Relaxed structures from a DFT study of these cases:
- the reaction Y* + F* + C2H6(g) → Y(C2H5)* + HF(g) at a top Y atom (originally bonded to 8 F) on YF3(010)
- the reaction Y(C2H5)* + 2 F* → Y vacancy + YF2(C2H5)(g) at a top Y atom (originally bonded to 8 F) on YF3(010)
- the reaction Y* + 3 F* → Y vacancy + YF3(g) at a top Y atom (originally bonded to 8 F) on YF3(010)
- the reaction Y* + 3 F* + C2H6(g) → Y vacancy + YF2(C2H5)(g) + HF(g) at a top Y atom (originally bonded to 8 F) on YF3(010)
- the etch reaction YF3(s) + C2H6(g) → YF2(C2H5)(g) + HF(g) of bulk YF3 (Pnma)
- a top Y atom (originally bonded to 8 F) carrying 1 C2H5 (the surface has 1 F fewer) on YF3(010)

They can include metastable forms and reference structures, such as a clean host or a free molecule. Learned potentials proposed many of the starting structures, and made any amorphous part.

A slab (2 C, 107 F, 5 H and 36 Y atoms), relaxed in r2SCAN+rVV10 with the first 36 atoms held:
150
Lattice="13.0249 0 0 4.3416 12.7437 0 0 0 30" pbc="T T F"
F 1.567 1.014 6
F 5.909 1.014 6
F 10.25 1.014 6
F 4.946 4.2 6
F 9.287 4.2 6
F 13.629 4.2 6
F 5.909 7.386 6
F 10.25 7.386 6
F 14.592 7.386 6
F 4.946 10.572 6
F 9.287 10.572 6
F 13.629 10.572 6
F 3.89 0.137 7.216
F 8.231 0.137 7.216
F 12.573 0.137 7.216
F 2.623 3.323 7.216
F 6.965 3.323 7.216
F 11.306 3.323 7.216
F 3.889 6.509 7.216
F 8.231 6.509 7.216
F 12.573 6.509 7.216
F 6.965 9.695 7.216
F 11.306 9.695 7.216
F 15.648 9.695 7.216
Y 4.694 2.387 7.258
Y 9.035 2.386 7.258
Y 13.377 2.387 7.258
Y 6.161 5.572 7.258
Y 10.502 5.572 7.258
Y 14.844 5.572 7.258
Y 4.694 8.758 7.258
Y 9.035 8.758 7.258
Y 13.377 8.758 7.258
Y 6.161 11.944 7.258
Y 10.502 11.944 7.258
Y 14.844 11.944 7.258
F 1.619 1.058 8.572
F 5.961 1.058 8.571
F 10.303 1.056 8.572
F 4.894 4.244 8.572
F 9.235 4.244 8.572
F 13.577 4.243 8.572
F 5.961 7.428 8.572
F 10.302 7.429 8.573
F 14.644 7.43 8.572
F 4.894 10.614 8.572
F 9.235 10.615 8.573
F 13.577 10.614 8.573
F 3.82 2.142 9.391
F 8.162 2.142 9.389
F 12.503 2.141 9.391
F 2.694 5.33 9.39
F 7.036 5.328 9.392
F 11.376 5.328 9.389
F 3.821 8.512 9.393
F 8.16 8.514 9.389
F 12.502 8.512 9.391
F 7.033 11.7 9.39
F 11.376 11.697 9.39
F 15.719 11.698 9.39
Y 2.459 0.834 10.685
Y 6.803 0.831 10.681
Y 11.144 0.831 10.685
F 1.793 3.048 10.684
F 6.137 3.049 10.685
F 10.477 3.046 10.684
Y 4.051 4.019 10.683
Y 8.393 4.018 10.685
Y 12.732 4.018 10.685
F 4.72 6.233 10.689
F 9.063 6.233 10.69
F 13.403 6.23 10.684
Y 2.459 7.205 10.688
Y 6.803 7.205 10.684
Y 11.146 7.203 10.687
F 6.136 9.419 10.689
F 10.478 9.417 10.692
F 14.82 9.417 10.684
Y 4.051 10.389 10.686
Y 8.391 10.391 10.685
Y 12.735 10.386 10.689
F 4.717 12.604 10.686
F 9.058 12.606 10.683
F 13.403 12.601 10.684
F 3.818 2.144 11.979
F 8.163 2.137 11.975
F 12.501 2.141 11.98
F 2.692 5.326 11.977
F 7.037 5.331 11.983
F 11.374 5.33 11.975
F 3.82 8.512 11.984
F 8.171 8.507 11.972
F 12.51 8.503 11.978
F 7.026 11.703 11.977
F 11.376 11.701 11.974
F 15.715 11.695 11.979
F 1.617 1.06 12.801
F 5.958 1.06 12.792
F 10.304 1.054 12.798
F 4.892 4.247 12.798
F 9.23 4.241 12.798
F 13.576 4.24 12.799
F 5.971 7.433 12.804
F 10.314 7.429 12.824
F 14.642 7.426 12.806
F 4.89 10.613 12.802
F 9.219 10.631 12.795
F 13.578 10.603 12.802
F 8.229 0.134 14.145
Y 4.696 2.388 14.11
Y 9.032 2.381 14.108
Y 13.369 2.385 14.113
F 6.959 3.319 14.144
Y 6.164 5.572 14.111
Y 10.489 5.58 14.114
Y 14.853 5.563 14.107
F 3.9 6.504 14.149
Y 13.366 8.749 14.129
Y 4.696 8.758 14.116
Y 9.043 8.754 14.107
F 11.295 9.699 14.091
Y 6.159 11.946 14.11
Y 10.5 11.947 14.1
Y 14.84 11.939 14.111
F 3.887 0.14 14.157
F 12.568 0.136 14.153
F 2.627 3.323 14.156
F 11.302 3.319 14.162
F 8.253 6.509 14.168
F 12.562 6.5 14.153
F 6.967 9.7 14.16
F 15.645 9.689 14.17
F 1.559 1.014 15.372
F 5.913 1.016 15.365
F 10.243 1.006 15.371
F 4.952 4.202 15.372
F 9.267 4.183 15.37
F 13.632 4.201 15.372
F 5.915 7.383 15.373
F 14.609 7.367 15.369
F 4.945 10.573 15.374
F 9.32 10.571 15.378
F 13.613 10.576 15.371
C 10.217 7.397 15.968
H 10.074 6.389 16.411
H 12.36 7.485 16.401
H 9.314 7.881 16.404
H 11.559 9.078 16.386
C 11.439 8.024 16.653
H 11.391 8.003 17.747

A slab (2 C, 107 F, 5 H and 36 Y atoms), relaxed in r2SCAN+rVV10 with the first 36 atoms held:
150
Lattice="13.0249 0 0 4.3416 12.7437 0 0 0 30" pbc="T T F"
F 1.567 1.014 6
F 5.909 1.014 6
F 10.25 1.014 6
F 4.946 4.2 6
F 9.287 4.2 6
F 13.629 4.2 6
F 5.909 7.386 6
F 10.25 7.386 6
F 14.592 7.386 6
F 4.946 10.572 6
F 9.287 10.572 6
F 13.629 10.572 6
F 3.89 0.137 7.216
F 8.231 0.137 7.216
F 12.573 0.137 7.216
F 2.623 3.323 7.216
F 6.965 3.323 7.216
F 11.306 3.323 7.216
F 3.889 6.509 7.216
F 8.231 6.509 7.216
F 12.573 6.509 7.216
F 6.965 9.695 7.216
F 11.306 9.695 7.216
F 15.648 9.695 7.216
Y 4.694 2.387 7.258
Y 9.035 2.386 7.258
Y 13.377 2.387 7.258
Y 6.161 5.572 7.258
Y 10.502 5.572 7.258
Y 14.844 5.572 7.258
Y 4.694 8.758 7.258
Y 9.035 8.758 7.258
Y 13.377 8.758 7.258
Y 6.161 11.944 7.258
Y 10.502 11.944 7.258
Y 14.844 11.944 7.258
F 1.619 1.058 8.572
F 5.961 1.057 8.571
F 10.303 1.057 8.572
F 4.893 4.244 8.572
F 9.235 4.243 8.573
F 13.577 4.242 8.572
F 5.961 7.427 8.573
F 10.302 7.429 8.572
F 14.644 7.428 8.572
F 4.893 10.615 8.571
F 9.234 10.615 8.571
F 13.577 10.615 8.571
F 3.818 2.144 9.39
F 8.161 2.143 9.389
F 12.502 2.142 9.392
F 2.691 5.326 9.392
F 7.035 5.327 9.391
F 11.377 5.328 9.388
F 3.82 8.512 9.39
F 8.161 8.512 9.39
F 12.504 8.513 9.389
F 7.033 11.7 9.389
F 11.376 11.699 9.391
F 15.718 11.699 9.39
Y 2.461 0.833 10.683
Y 6.805 0.833 10.685
Y 11.144 0.831 10.685
F 1.793 3.047 10.688
F 6.134 3.044 10.684
F 10.475 3.047 10.69
Y 4.053 4.019 10.687
Y 8.391 4.018 10.687
Y 12.734 4.019 10.684
F 4.717 6.232 10.685
F 9.06 6.23 10.691
F 13.401 6.231 10.688
Y 2.462 7.203 10.686
Y 6.803 7.201 10.688
Y 11.146 7.204 10.685
F 6.134 9.417 10.684
F 10.48 9.421 10.684
F 14.821 9.417 10.685
Y 4.051 10.388 10.684
Y 8.393 10.391 10.682
Y 12.735 10.39 10.684
F 4.718 12.605 10.686
F 9.06 12.605 10.683
F 13.403 12.604 10.683
F 3.821 2.14 11.977
F 8.165 2.143 11.974
F 12.501 2.144 11.983
F 2.692 5.325 11.983
F 7.028 5.318 11.977
F 11.366 5.321 11.971
F 3.823 8.51 11.979
F 8.162 8.517 11.974
F 12.512 8.513 11.975
F 7.032 11.699 11.977
F 11.381 11.702 11.98
F 15.717 11.696 11.976
F 1.62 1.059 12.798
F 5.963 1.056 12.798
F 10.309 1.055 12.799
F 4.896 4.241 12.804
F 9.223 4.243 12.824
F 13.566 4.246 12.803
F 5.961 7.419 12.802
F 10.317 7.445 12.794
F 14.648 7.425 12.802
F 4.893 10.612 12.797
F 9.239 10.621 12.793
F 13.577 10.614 12.798
F 12.578 0.132 14.146
Y 4.685 2.379 14.105
Y 9.048 2.395 14.113
Y 13.372 2.384 14.11
F 2.613 3.318 14.148
Y 6.171 5.564 14.129
Y 10.494 5.569 14.107
Y 14.843 5.57 14.115
F 8.243 6.515 14.092
Y 4.697 8.754 14.109
Y 9.039 8.764 14.1
Y 13.378 8.755 14.11
F 6.966 9.697 14.148
Y 6.159 11.943 14.108
Y 10.509 11.946 14.112
Y 14.847 11.939 14.11
F 3.887 0.137 14.151
F 8.235 0.135 14.164
F 6.975 3.315 14.152
F 11.285 3.323 14.167
F 3.894 6.502 14.168
F 12.571 6.51 14.16
F 11.31 9.695 14.154
F 15.651 9.689 14.15
F 1.563 1.014 15.369
F 5.904 1.017 15.371
F 10.271 0.998 15.37
F 4.93 4.183 15.369
F 13.623 4.194 15.373
F 5.924 7.392 15.371
F 10.219 7.388 15.376
F 14.593 7.383 15.373
F 4.947 10.568 15.369
F 9.29 10.576 15.366
F 13.634 10.566 15.371
C 9.32 4.213 15.967
H 9.474 3.208 16.413
H 7.177 4.27 16.412
H 10.217 4.709 16.402
H 7.951 5.878 16.369
C 8.09 4.829 16.651
H 8.146 4.827 17.744

A slab (2 C, 107 F, 5 H and 36 Y atoms), relaxed in r2SCAN+rVV10 with the first 36 atoms held:
150
Lattice="13.0249 0 0 4.3416 12.7437 0 0 0 30" pbc="T T F"
F 1.567 1.014 6
F 5.909 1.014 6
F 10.25 1.014 6
F 4.946 4.2 6
F 9.287 4.2 6
F 13.629 4.2 6
F 5.909 7.386 6
F 10.25 7.386 6
F 14.592 7.386 6
F 4.946 10.572 6
F 9.287 10.572 6
F 13.629 10.572 6
F 3.89 0.137 7.216
F 8.231 0.137 7.216
F 12.573 0.137 7.216
F 2.623 3.323 7.216
F 6.965 3.323 7.216
F 11.306 3.323 7.216
F 3.889 6.509 7.216
F 8.231 6.509 7.216
F 12.573 6.509 7.216
F 6.965 9.695 7.216
F 11.306 9.695 7.216
F 15.648 9.695 7.216
Y 4.694 2.387 7.258
Y 9.035 2.386 7.258
Y 13.377 2.387 7.258
Y 6.161 5.572 7.258
Y 10.502 5.572 7.258
Y 14.844 5.572 7.258
Y 4.694 8.758 7.258
Y 9.035 8.758 7.258
Y 13.377 8.758 7.258
Y 6.161 11.944 7.258
Y 10.502 11.944 7.258
Y 14.844 11.944 7.258
F 1.619 1.057 8.572
F 5.962 1.058 8.571
F 10.302 1.057 8.572
F 4.892 4.244 8.571
F 9.236 4.243 8.573
F 13.576 4.243 8.572
F 5.961 7.429 8.571
F 10.302 7.428 8.574
F 14.644 7.428 8.572
F 4.894 10.615 8.571
F 9.236 10.615 8.571
F 13.576 10.614 8.572
F 3.82 2.141 9.389
F 8.163 2.145 9.39
F 12.5 2.143 9.39
F 2.692 5.327 9.391
F 7.035 5.328 9.389
F 11.375 5.327 9.393
F 3.82 8.512 9.391
F 8.162 8.515 9.39
F 12.503 8.512 9.393
F 7.036 11.7 9.39
F 11.375 11.699 9.392
F 15.718 11.698 9.389
Y 2.464 0.831 10.684
Y 6.807 0.834 10.684
Y 11.147 0.829 10.684
F 1.795 3.045 10.686
F 6.136 3.047 10.683
F 10.476 3.046 10.696
Y 4.049 4.017 10.683
Y 8.393 4.022 10.687
Y 12.731 4.018 10.686
F 4.717 6.232 10.686
F 9.057 6.233 10.688
F 13.401 6.231 10.689
Y 2.462 7.203 10.685
Y 6.804 7.207 10.683
Y 11.144 7.2 10.694
F 6.136 9.419 10.684
F 10.479 9.419 10.689
F 14.818 9.417 10.684
Y 4.051 10.388 10.685
Y 8.396 10.391 10.685
Y 12.734 10.388 10.686
F 4.719 12.602 10.684
F 9.063 12.606 10.687
F 13.402 12.604 10.683
F 3.824 2.138 11.977
F 12.512 2.135 11.973
F 8.164 2.151 11.974
F 2.692 5.325 11.98
F 7.027 5.33 11.973
F 11.371 5.319 11.982
F 3.817 8.514 11.98
F 8.164 8.516 11.976
F 12.505 8.512 11.982
F 7.037 11.698 11.979
F 11.38 11.703 11.981
F 15.718 11.693 11.978
F 10.309 1.048 12.793
F 1.626 1.053 12.798
F 5.972 1.064 12.803
F 4.895 4.237 12.797
F 13.575 4.24 12.8
F 9.217 4.258 12.827
F 5.958 7.437 12.795
F 10.306 7.424 12.806
F 14.645 7.428 12.8
F 4.896 10.613 12.799
F 9.239 10.62 12.798
F 13.577 10.613 12.801
F 12.578 0.132 14.15
Y 4.696 2.386 14.112
Y 9.053 2.399 14.103
Y 13.38 2.379 14.103
F 2.626 3.319 14.148
F 11.297 3.307 14.122
Y 6.15 5.578 14.101
Y 10.499 5.553 14.138
Y 14.84 5.57 14.111
F 3.889 6.505 14.148
F 8.215 6.521 14.144
Y 4.692 8.761 14.113
Y 9.04 8.759 14.106
Y 13.378 8.755 14.114
Y 6.166 11.941 14.112
Y 10.51 11.947 14.113
Y 14.843 11.945 14.113
F 3.894 0.141 14.155
F 8.242 0.13 14.166
F 6.984 3.349 14.17
F 12.58 6.506 14.165
F 6.966 9.695 14.156
F 11.311 9.695 14.156
F 15.649 9.695 14.155
F 1.567 1.011 15.371
F 5.913 1.02 15.372
F 10.272 1.021 15.373
F 4.945 4.2 15.37
F 13.637 4.183 15.371
F 5.899 7.384 15.374
F 10.227 7.395 15.38
F 14.599 7.384 15.374
F 4.948 10.572 15.373
F 9.292 10.577 15.369
F 13.634 10.567 15.375
C 9.3 4.211 15.937
H 8.614 5.048 16.139
H 11.327 5.107 16.35
H 8.764 3.359 16.395
C 10.579 4.402 16.768
H 11.123 3.461 16.864
H 10.396 4.799 17.77

A slab (2 C, 107 F, 5 H and 36 Y atoms), relaxed in r2SCAN+rVV10 with the first 36 atoms held:
150
Lattice="13.0249 0 0 4.3416 12.7437 0 0 0 30" pbc="T T F"
F 1.567 1.014 6
F 5.909 1.014 6
F 10.25 1.014 6
F 4.946 4.2 6
F 9.287 4.2 6
F 13.629 4.2 6
F 5.909 7.386 6
F 10.25 7.386 6
F 14.592 7.386 6
F 4.946 10.572 6
F 9.287 10.572 6
F 13.629 10.572 6
F 3.89 0.137 7.216
F 8.231 0.137 7.216
F 12.573 0.137 7.216
F 2.623 3.323 7.216
F 6.965 3.323 7.216
F 11.306 3.323 7.216
F 3.889 6.509 7.216
F 8.231 6.509 7.216
F 12.573 6.509 7.216
F 6.965 9.695 7.216
F 11.306 9.695 7.216
F 15.648 9.695 7.216
Y 4.694 2.387 7.258
Y 9.035 2.386 7.258
Y 13.377 2.387 7.258
Y 6.161 5.572 7.258
Y 10.502 5.572 7.258
Y 14.844 5.572 7.258
Y 4.694 8.758 7.258
Y 9.035 8.758 7.258
Y 13.377 8.758 7.258
Y 6.161 11.944 7.258
Y 10.502 11.944 7.258
Y 14.844 11.944 7.258
F 1.618 1.057 8.572
F 5.962 1.058 8.572
F 10.302 1.058 8.572
F 4.893 4.244 8.571
F 9.236 4.242 8.574
F 13.576 4.242 8.572
F 5.962 7.429 8.571
F 10.302 7.428 8.573
F 14.643 7.428 8.572
F 4.894 10.615 8.57
F 9.235 10.616 8.571
F 13.575 10.615 8.571
F 3.818 2.142 9.389
F 8.162 2.143 9.393
F 12.501 2.141 9.394
F 2.69 5.328 9.39
F 7.036 5.326 9.389
F 11.376 5.327 9.391
F 3.82 8.512 9.389
F 8.164 8.515 9.39
F 12.502 8.512 9.39
F 7.035 11.701 9.391
F 11.373 11.7 9.394
F 15.719 11.7 9.388
Y 2.462 0.833 10.684
Y 6.808 0.835 10.689
Y 11.141 0.831 10.688
F 1.793 3.046 10.686
F 6.134 3.047 10.687
F 10.476 3.049 10.692
Y 4.048 4.019 10.681
Y 8.392 4.015 10.692
Y 12.731 4.017 10.685
F 4.716 6.232 10.683
F 9.059 6.23 10.691
F 13.398 6.23 10.688
Y 2.459 7.203 10.685
Y 6.806 7.205 10.68
Y 11.145 7.202 10.688
F 6.137 9.419 10.68
F 10.48 9.42 10.687
F 14.817 9.415 10.681
Y 4.052 10.388 10.681
Y 8.395 10.394 10.684
Y 12.733 10.388 10.684
F 4.719 12.604 10.69
F 9.062 12.607 10.687
F 13.402 12.602 10.681
F 3.825 2.142 11.976
F 8.165 2.144 11.983
F 12.5 2.14 11.984
F 2.684 5.324 11.977
F 7.025 5.326 11.97
F 11.366 5.318 11.979
F 3.816 8.512 11.976
F 8.164 8.52 11.974
F 12.505 8.51 11.978
F 7.036 11.702 11.98
F 11.385 11.706 11.988
F 15.715 11.689 11.97
F 1.631 1.068 12.8
F 5.965 1.057 12.805
F 10.301 1.05 12.797
F 4.879 4.249 12.797
F 9.22 4.246 12.83
F 13.57 4.236 12.804
F 5.956 7.434 12.789
F 10.31 7.431 12.799
F 14.641 7.423 12.801
F 4.898 10.607 12.794
F 9.241 10.625 12.798
F 13.574 10.608 12.798
F 12.6 0.113 14.119
Y 4.693 2.39 14.107
Y 9.046 2.397 14.148
Y 13.369 2.377 14.112
F 6.963 3.345 14.124
Y 6.154 5.575 14.094
Y 10.489 5.559 14.114
Y 14.837 5.566 14.113
F 8.22 6.536 14.109
Y 4.696 8.757 14.109
Y 9.041 8.764 14.104
Y 13.374 8.751 14.112
F 15.653 9.682 14.149
Y 6.162 11.944 14.108
Y 14.857 11.931 14.1
Y 10.512 11.95 14.119
F 3.89 0.144 14.161
F 8.242 0.132 14.199
F 2.624 3.325 14.16
F 11.289 3.329 14.172
F 3.887 6.506 14.152
F 12.566 6.499 14.16
F 6.969 9.696 14.154
F 11.308 9.694 14.157
F 10.348 0.985 15.346
F 1.556 1.012 15.375
F 5.909 1.028 15.377
F 4.961 4.198 15.375
F 13.622 4.188 15.374
F 5.91 7.38 15.368
F 10.229 7.382 15.374
F 14.586 7.377 15.374
F 4.947 10.569 15.369
F 9.294 10.579 15.372
F 13.642 10.558 15.37
C 9.186 4.256 15.929
H 8.452 5.07 16.029
H 7.879 2.488 16.313
H 10.081 4.644 16.458
C 8.689 3.079 16.788
H 9.491 2.383 17.037
H 8.232 3.397 17.728

A molecule (2 C, 2 F, 5 H and 1 Y atoms), relaxed in r2SCAN+rVV10:
10
pbc="F F F"
Y -0.743 1.376 -0.403
F -1.017 2.773 0.998
F -1.626 1.52 -2.19
C -0.462 -0.79 0.393
C 1.017 -0.641 0.067
H -0.922 -1.597 -0.178
H -0.624 -0.969 1.455
H 1.313 0.358 -0.404
H 1.39 -1.349 -0.674
H 1.674 -0.679 0.936

A molecule (2 C, 2 F, 5 H and 1 Y atoms), relaxed in r2SCAN+rVV10:
10
pbc="F F F"
Y -0.855 1.317 -0.371
F -1.803 1.457 -2.124
F -1.171 2.65 1.082
C -0.403 -0.852 0.331
C 1.068 -0.542 0.082
H -0.764 -1.64 -0.332
H -0.577 -1.151 1.363
H 1.266 0.419 -0.5
H 1.602 -1.269 -0.532
H 1.638 -0.39 1
